Relaxed structures from a DFT study of RhO(hfac) adsorbed on Rh(211)

They can include metastable forms and reference structures, such as a clean host or a free molecule. Learned potentials proposed many of the starting structures, and made any amorphous part.

A slab (C5F6HO3Rh121), relaxed in rev-vdW-DF2 with the first 60 atoms held:
136
Lattice="13.4753 0 0 -2.6951 13.2031 0 0 0 25" pbc="T T F"
Rh 6.738 0 6
Rh -0.27 1.32 6
Rh 6.199 2.641 6
Rh -0.808 3.961 6
Rh 5.66 5.281 6
Rh -1.347 6.601 6
Rh 5.121 7.922 6
Rh -1.887 9.242 6
Rh 4.582 10.562 6
Rh -2.426 11.883 6
Rh 2.156 0.44 6.778
Rh 8.624 1.76 6.778
Rh 1.617 3.081 6.778
Rh 8.085 4.401 6.778
Rh 1.078 5.721 6.778
Rh 7.546 7.042 6.778
Rh 0.539 8.362 6.778
Rh 7.007 9.682 6.778
Rh 0 11.002 6.778
Rh 6.468 12.323 6.778
Rh 11.05 0.88 7.556
Rh 4.043 2.2 7.556
Rh 10.511 3.521 7.556
Rh 3.504 4.841 7.556
Rh 9.972 6.161 7.556
Rh 2.965 7.482 7.556
Rh 9.433 8.802 7.556
Rh 2.426 10.122 7.556
Rh 8.894 11.443 7.556
Rh 1.887 12.763 7.556
Rh 0 0 8.334
Rh 6.468 1.32 8.334
Rh -0.539 2.641 8.334
Rh 5.929 3.961 8.334
Rh -1.078 5.281 8.334
Rh 5.39 6.601 8.334
Rh -1.617 7.922 8.334
Rh 4.851 9.242 8.334
Rh -2.156 10.562 8.334
Rh 4.312 11.883 8.334
Rh 8.894 0.44 9.112
Rh 1.887 1.76 9.112
Rh 8.355 3.081 9.112
Rh 1.347 4.401 9.112
Rh 7.816 5.721 9.112
Rh 0.808 7.042 9.112
Rh 7.277 8.362 9.112
Rh 0.27 9.682 9.112
Rh 6.738 11.002 9.112
Rh -0.269 12.323 9.112
Rh 4.312 0.88 9.89
Rh 10.78 2.2 9.89
Rh 3.773 3.521 9.89
Rh 10.241 4.841 9.89
Rh 3.234 6.161 9.89
Rh 9.702 7.482 9.89
Rh 2.695 8.802 9.89
Rh 9.163 10.122 9.89
Rh 2.156 11.443 9.89
Rh 8.624 12.763 9.89
Rh 4.019 13.185 10.641
Rh 13.189 1.317 10.655
Rh 6.178 2.634 10.652
Rh 12.658 3.959 10.654
Rh 5.631 5.273 10.668
Rh 12.101 6.595 10.665
Rh 5.099 7.919 10.653
Rh 11.568 9.24 10.654
Rh 4.564 10.56 10.65
Rh 11.028 11.878 10.655
Rh 2.126 0.437 11.401
Rh 8.602 1.743 11.373
Rh 1.596 3.075 11.394
Rh 8.059 4.403 11.378
Rh 1.041 5.715 11.399
Rh 7.517 7.035 11.392
Rh 0.503 8.358 11.395
Rh 6.976 9.681 11.39
Rh -0.032 11.004 11.4
Rh 6.431 12.339 11.44
Rh 11.055 0.881 12.185
Rh 4.035 2.198 12.18
Rh 10.511 3.522 12.175
Rh 3.499 4.829 12.198
Rh 9.972 6.136 12.217
Rh 2.957 7.482 12.177
Rh 9.434 8.791 12.184
Rh 2.42 10.125 12.18
Rh 8.891 11.452 12.187
Rh 1.878 12.78 12.196
Rh 0.011 0.006 13.041
Rh 6.488 1.293 12.982
Rh -0.526 2.663 13.021
Rh 12.366 5.282 13.042
Rh 5.386 6.609 13.036
Rh -1.619 7.926 13.04
Rh 4.848 9.242 13.033
Rh -2.157 10.565 13.032
Rh 4.304 11.872 13.018
Rh 5.926 3.958 13.063
Rh 8.331 3.094 13.592
Rh 1.851 1.759 13.695
Rh 1.34 4.398 13.697
Rh 7.781 5.746 13.683
Rh 0.787 7.046 13.693
Rh 7.256 8.367 13.69
Rh 0.259 9.691 13.694
Rh 6.723 10.984 13.694
Rh -0.263 12.352 13.706
Rh 8.882 0.432 13.768
Rh 10.752 2.17 14.416
Rh 3.166 6.169 14.415
Rh 9.643 7.473 14.422
Rh 2.635 8.792 14.412
Rh 9.108 10.094 14.413
Rh 2.105 11.438 14.417
Rh 8.604 12.709 14.42
Rh 4.353 0.839 14.527
Rh 3.692 3.612 14.492
Rh 10.068 4.771 14.547
Rh 6.619 2.324 15.405
O 4.699 2.446 15.678
O 8.437 1.393 15.756
C 9.603 2.04 16.148
C 9.637 3.513 16.407
O 7.246 3.891 16.658
C 8.456 4.237 16.784
F 7.72 13.113 16.929
H 10.533 3.826 16.956
F 7.772 6.49 17.224
C 10.274 1.23 17.261
F 11.508 1.703 17.552
C 8.627 5.526 17.619
F 9.884 6.034 17.557
F 9.544 1.261 18.401
F 8.368 5.246 18.916

A slab (C5F6HO3Rh121), relaxed in rev-vdW-DF2 with the first 60 atoms held:
136
Lattice="13.4753 0 0 -2.6951 13.2031 0 0 0 25" pbc="T T F"
Rh 6.738 0 6
Rh -0.27 1.32 6
Rh 6.199 2.641 6
Rh -0.808 3.961 6
Rh 5.66 5.281 6
Rh -1.347 6.601 6
Rh 5.121 7.922 6
Rh -1.887 9.242 6
Rh 4.582 10.562 6
Rh -2.426 11.883 6
Rh 2.156 0.44 6.778
Rh 8.624 1.76 6.778
Rh 1.617 3.081 6.778
Rh 8.085 4.401 6.778
Rh 1.078 5.721 6.778
Rh 7.546 7.042 6.778
Rh 0.539 8.362 6.778
Rh 7.007 9.682 6.778
Rh 0 11.002 6.778
Rh 6.468 12.323 6.778
Rh 11.05 0.88 7.556
Rh 4.043 2.2 7.556
Rh 10.511 3.521 7.556
Rh 3.504 4.841 7.556
Rh 9.972 6.161 7.556
Rh 2.965 7.482 7.556
Rh 9.433 8.802 7.556
Rh 2.426 10.122 7.556
Rh 8.894 11.443 7.556
Rh 1.887 12.763 7.556
Rh 0 0 8.334
Rh 6.468 1.32 8.334
Rh -0.539 2.641 8.334
Rh 5.929 3.961 8.334
Rh -1.078 5.281 8.334
Rh 5.39 6.601 8.334
Rh -1.617 7.922 8.334
Rh 4.851 9.242 8.334
Rh -2.156 10.562 8.334
Rh 4.312 11.883 8.334
Rh 8.894 0.44 9.112
Rh 1.887 1.76 9.112
Rh 8.355 3.081 9.112
Rh 1.347 4.401 9.112
Rh 7.816 5.721 9.112
Rh 0.808 7.042 9.112
Rh 7.277 8.362 9.112
Rh 0.27 9.682 9.112
Rh 6.738 11.002 9.112
Rh -0.269 12.323 9.112
Rh 4.312 0.88 9.89
Rh 10.78 2.2 9.89
Rh 3.773 3.521 9.89
Rh 10.241 4.841 9.89
Rh 3.234 6.161 9.89
Rh 9.702 7.482 9.89
Rh 2.695 8.802 9.89
Rh 9.163 10.122 9.89
Rh 2.156 11.443 9.89
Rh 8.624 12.763 9.89
Rh 6.187 2.638 10.644
Rh 5.1 7.917 10.649
Rh 4.562 10.557 10.65
Rh 4.029 13.199 10.646
Rh 13.187 1.315 10.655
Rh 12.649 3.952 10.667
Rh 5.634 5.28 10.653
Rh 12.108 6.599 10.652
Rh 11.571 9.244 10.657
Rh 11.025 11.88 10.672
Rh 2.132 0.424 11.422
Rh 8.607 1.756 11.391
Rh 1.591 3.053 11.436
Rh 8.053 4.393 11.4
Rh 1.059 5.708 11.4
Rh 7.518 7.037 11.395
Rh 0.505 8.362 11.396
Rh 6.975 9.679 11.397
Rh -0.035 11.013 11.425
Rh 6.439 12.316 11.392
Rh 11.041 0.877 12.171
Rh 4.037 2.192 12.172
Rh 10.511 3.507 12.196
Rh 3.513 4.808 12.212
Rh 9.972 6.156 12.183
Rh 2.965 7.467 12.177
Rh 9.433 8.809 12.184
Rh 2.42 10.132 12.176
Rh 8.885 11.457 12.204
Rh 1.879 12.758 12.17
Rh 6.497 1.34 13
Rh -0.545 2.691 13.002
Rh 5.907 3.967 13.022
Rh -1.073 5.297 13.033
Rh 5.394 6.605 13.036
Rh -1.617 7.926 13.036
Rh 4.841 9.233 13.026
Rh -2.149 10.567 13.033
Rh 4.315 11.884 13.027
Rh -2.677 13.174 13.009
Rh 8.834 0.433 13.677
Rh 8.338 3.083 13.682
Rh 1.355 4.421 13.709
Rh 7.804 5.719 13.695
Rh 0.793 7.047 13.694
Rh 7.263 8.362 13.691
Rh 0.258 9.683 13.699
Rh 6.725 11.008 13.688
Rh 1.869 1.76 13.772
Rh -0.255 12.341 13.892
Rh 4.412 0.867 14.411
Rh 10.176 4.822 14.418
Rh 3.187 6.174 14.418
Rh 9.639 7.468 14.413
Rh 2.645 8.777 14.409
Rh 9.095 10.107 14.421
Rh 2.158 11.376 14.412
Rh 10.724 2.214 14.506
Rh 3.758 3.497 14.505
Rh 8.531 12.714 14.513
Rh 13.032 1.268 15.239
O 1.482 1.088 15.809
O 11.242 0.94 15.93
C -0.435 13.153 15.922
C 3.66 0.277 16.304
O 3.651 2.771 16.391
C 4.251 1.592 16.46
F -2.303 11.737 16.511
F 6.373 2.654 16.747
H 1.515 12.659 16.778
C -1.058 12.118 16.876
F -0.291 11.003 16.966
F 6.299 0.499 17.123
C 5.592 1.656 17.211
F -1.158 12.638 18.128
F 5.369 1.891 18.527

A slab (C5F6HO3Rh121), relaxed in rev-vdW-DF2 with the first 60 atoms held:
136
Lattice="13.4753 0 0 -2.6951 13.2031 0 0 0 25" pbc="T T F"
Rh 6.738 0 6
Rh -0.27 1.32 6
Rh 6.199 2.641 6
Rh -0.808 3.961 6
Rh 5.66 5.281 6
Rh -1.347 6.601 6
Rh 5.121 7.922 6
Rh -1.887 9.242 6
Rh 4.582 10.562 6
Rh -2.426 11.883 6
Rh 2.156 0.44 6.778
Rh 8.624 1.76 6.778
Rh 1.617 3.081 6.778
Rh 8.085 4.401 6.778
Rh 1.078 5.721 6.778
Rh 7.546 7.042 6.778
Rh 0.539 8.362 6.778
Rh 7.007 9.682 6.778
Rh 0 11.002 6.778
Rh 6.468 12.323 6.778
Rh 11.05 0.88 7.556
Rh 4.043 2.2 7.556
Rh 10.511 3.521 7.556
Rh 3.504 4.841 7.556
Rh 9.972 6.161 7.556
Rh 2.965 7.482 7.556
Rh 9.433 8.802 7.556
Rh 2.426 10.122 7.556
Rh 8.894 11.443 7.556
Rh 1.887 12.763 7.556
Rh 0 0 8.334
Rh 6.468 1.32 8.334
Rh -0.539 2.641 8.334
Rh 5.929 3.961 8.334
Rh -1.078 5.281 8.334
Rh 5.39 6.601 8.334
Rh -1.617 7.922 8.334
Rh 4.851 9.242 8.334
Rh -2.156 10.562 8.334
Rh 4.312 11.883 8.334
Rh 8.894 0.44 9.112
Rh 1.887 1.76 9.112
Rh 8.355 3.081 9.112
Rh 1.347 4.401 9.112
Rh 7.816 5.721 9.112
Rh 0.808 7.042 9.112
Rh 7.277 8.362 9.112
Rh 0.27 9.682 9.112
Rh 6.738 11.002 9.112
Rh -0.269 12.323 9.112
Rh 4.312 0.88 9.89
Rh 10.78 2.2 9.89
Rh 3.773 3.521 9.89
Rh 10.241 4.841 9.89
Rh 3.234 6.161 9.89
Rh 9.702 7.482 9.89
Rh 2.695 8.802 9.89
Rh 9.163 10.122 9.89
Rh 2.156 11.443 9.89
Rh 8.624 12.763 9.89
Rh 5.631 5.289 10.642
Rh 5.102 7.917 10.65
Rh 13.178 1.316 10.664
Rh 6.176 2.639 10.652
Rh 12.658 3.96 10.655
Rh 12.114 6.596 10.654
Rh 11.568 9.238 10.654
Rh 4.561 10.557 10.652
Rh 11.027 11.878 10.654
Rh 4.012 13.201 10.669
Rh 2.122 0.436 11.398
Rh 8.601 1.75 11.379
Rh 1.585 3.069 11.405
Rh 8.057 4.409 11.373
Rh 1.061 5.708 11.397
Rh 7.522 7.012 11.439
Rh 0.509 8.35 11.394
Rh 6.978 9.67 11.391
Rh -0.036 10.995 11.395
Rh 6.437 12.317 11.391
Rh 11.042 0.907 12.219
Rh 4.032 2.199 12.18
Rh 10.514 3.517 12.177
Rh 3.502 4.822 12.198
Rh 9.981 6.161 12.185
Rh 2.963 7.479 12.181
Rh 9.43 8.794 12.186
Rh 2.42 10.121 12.177
Rh 8.887 11.459 12.184
Rh 1.874 12.774 12.196
Rh 5.936 3.998 12.981
Rh -1.061 5.278 13.017
Rh 5.38 6.613 13.018
Rh -1.61 7.917 13.035
Rh 4.848 9.247 13.034
Rh 11.311 10.553 13.03
Rh 4.309 11.88 13.036
Rh 10.778 13.2 13.042
Rh 6.463 1.327 13.064
Rh 12.924 2.649 13.052
Rh 8.34 3.059 13.593
Rh 8.873 0.404 13.682
Rh 1.847 1.75 13.698
Rh 1.368 4.377 13.711
Rh 0.807 7.03 13.695
Rh 7.254 8.373 13.695
Rh 0.256 9.672 13.688
Rh 6.718 10.992 13.689
Rh -0.286 12.326 13.692
Rh 7.799 5.725 13.767
Rh 10.198 4.854 14.419
Rh 3.188 6.144 14.417
Rh 9.661 7.52 14.419
Rh 2.639 8.789 14.414
Rh 9.099 10.128 14.412
Rh 2.096 11.412 14.412
Rh 8.566 12.746 14.423
Rh 4.271 0.763 14.492
Rh 10.599 2.197 14.545
Rh 3.796 3.572 14.528
Rh 6.453 3.084 15.399
O 4.732 2.225 15.687
O 7.762 4.651 15.751
C 9.088 4.515 16.146
C 9.698 3.175 16.408
O 7.647 1.885 16.652
C 8.895 2.045 16.784
F 8.996 6.792 16.934
H 10.642 3.242 16.96
F 6.464 12.907 17.214
C 9.383 5.521 17.262
C 9.558 0.926 17.617
F 10.914 0.961 17.565
F 10.703 5.57 17.558
F 8.72 5.202 18.399
F 9.2 1.075 18.913

A slab (C5F6HO3Rh121), relaxed in rev-vdW-DF2 with the first 60 atoms held:
136
Lattice="13.4753 0 0 -2.6951 13.2031 0 0 0 25" pbc="T T F"
Rh 6.738 0 6
Rh -0.27 1.32 6
Rh 6.199 2.641 6
Rh -0.808 3.961 6
Rh 5.66 5.281 6
Rh -1.347 6.601 6
Rh 5.121 7.922 6
Rh -1.887 9.242 6
Rh 4.582 10.562 6
Rh -2.426 11.883 6
Rh 2.156 0.44 6.778
Rh 8.624 1.76 6.778
Rh 1.617 3.081 6.778
Rh 8.085 4.401 6.778
Rh 1.078 5.721 6.778
Rh 7.546 7.042 6.778
Rh 0.539 8.362 6.778
Rh 7.007 9.682 6.778
Rh 0 11.002 6.778
Rh 6.468 12.323 6.778
Rh 11.05 0.88 7.556
Rh 4.043 2.2 7.556
Rh 10.511 3.521 7.556
Rh 3.504 4.841 7.556
Rh 9.972 6.161 7.556
Rh 2.965 7.482 7.556
Rh 9.433 8.802 7.556
Rh 2.426 10.122 7.556
Rh 8.894 11.443 7.556
Rh 1.887 12.763 7.556
Rh 0 0 8.334
Rh 6.468 1.32 8.334
Rh -0.539 2.641 8.334
Rh 5.929 3.961 8.334
Rh -1.078 5.281 8.334
Rh 5.39 6.601 8.334
Rh -1.617 7.922 8.334
Rh 4.851 9.242 8.334
Rh -2.156 10.562 8.334
Rh 4.312 11.883 8.334
Rh 8.894 0.44 9.112
Rh 1.887 1.76 9.112
Rh 8.355 3.081 9.112
Rh 1.347 4.401 9.112
Rh 7.816 5.721 9.112
Rh 0.808 7.042 9.112
Rh 7.277 8.362 9.112
Rh 0.27 9.682 9.112
Rh 6.738 11.002 9.112
Rh -0.269 12.323 9.112
Rh 4.312 0.88 9.89
Rh 10.78 2.2 9.89
Rh 3.773 3.521 9.89
Rh 10.241 4.841 9.89
Rh 3.234 6.161 9.89
Rh 9.702 7.482 9.89
Rh 2.695 8.802 9.89
Rh 9.163 10.122 9.89
Rh 2.156 11.443 9.89
Rh 8.624 12.763 9.89
Rh 6.178 2.638 10.641
Rh 5.099 7.923 10.648
Rh 6.715 0 10.662
Rh 13.186 1.317 10.659
Rh 12.659 3.96 10.655
Rh 5.628 5.281 10.662
Rh 12.11 6.596 10.657
Rh 11.569 9.236 10.65
Rh 4.565 10.568 10.652
Rh 11.028 11.878 10.651
Rh 2.125 0.435 11.398
Rh 8.602 1.765 11.44
Rh 1.595 3.072 11.398
Rh 8.062 4.4 11.382
Rh 1.058 5.712 11.398
Rh 7.52 7.025 11.415
Rh 0.509 8.355 11.396
Rh 6.977 9.685 11.389
Rh -0.032 11 11.398
Rh 6.434 12.351 11.442
Rh 11.051 0.898 12.209
Rh 4.031 2.198 12.172
Rh 10.536 3.517 12.171
Rh 3.5 4.825 12.205
Rh 9.981 6.145 12.197
Rh 2.961 7.479 12.182
Rh 9.436 8.796 12.177
Rh 2.421 10.129 12.182
Rh 8.889 11.459 12.181
Rh 1.872 12.777 12.196
Rh 0.009 0 13.035
Rh 6.474 1.287 12.979
Rh -0.53 2.656 13.037
Rh 5.918 3.996 12.973
Rh -1.076 5.282 13.027
Rh 5.374 6.624 13.025
Rh -1.612 7.919 13.039
Rh 4.85 9.249 13.029
Rh 11.315 10.555 13.026
Rh 4.306 11.876 13.024
Rh 1.845 1.75 13.691
Rh 8.302 3.107 13.669
Rh 1.364 4.389 13.703
Rh 7.785 5.75 13.701
Rh 0.802 7.036 13.697
Rh 7.256 8.374 13.687
Rh 0.258 9.685 13.694
Rh 6.721 10.992 13.688
Rh -0.277 12.332 13.691
Rh 8.874 0.449 13.797
Rh 3.18 6.154 14.422
Rh 9.649 7.503 14.414
Rh 2.635 8.793 14.413
Rh 9.109 10.101 14.406
Rh 2.097 11.435 14.419
Rh 8.614 12.703 14.419
Rh 4.308 0.854 14.518
Rh 10.769 2.168 14.505
Rh 3.739 3.531 14.528
Rh 10.178 4.837 14.468
Rh 6.127 2.598 15.233
O 7.783 4.004 15.578
O 8.505 1.074 15.8
O 4.329 2.242 15.939
C 9.031 4.177 16.134
C 9.635 1.626 16.256
C 9.924 3.044 16.381
F 7.826 12.659 16.827
F 8.309 6.327 16.922
H 10.746 3.283 17.061
C 10.347 0.743 17.29
C 8.975 5.199 17.273
F 11.571 1.198 17.634
F 10.216 5.562 17.681
F 8.329 4.679 18.348
F 9.611 0.64 18.415
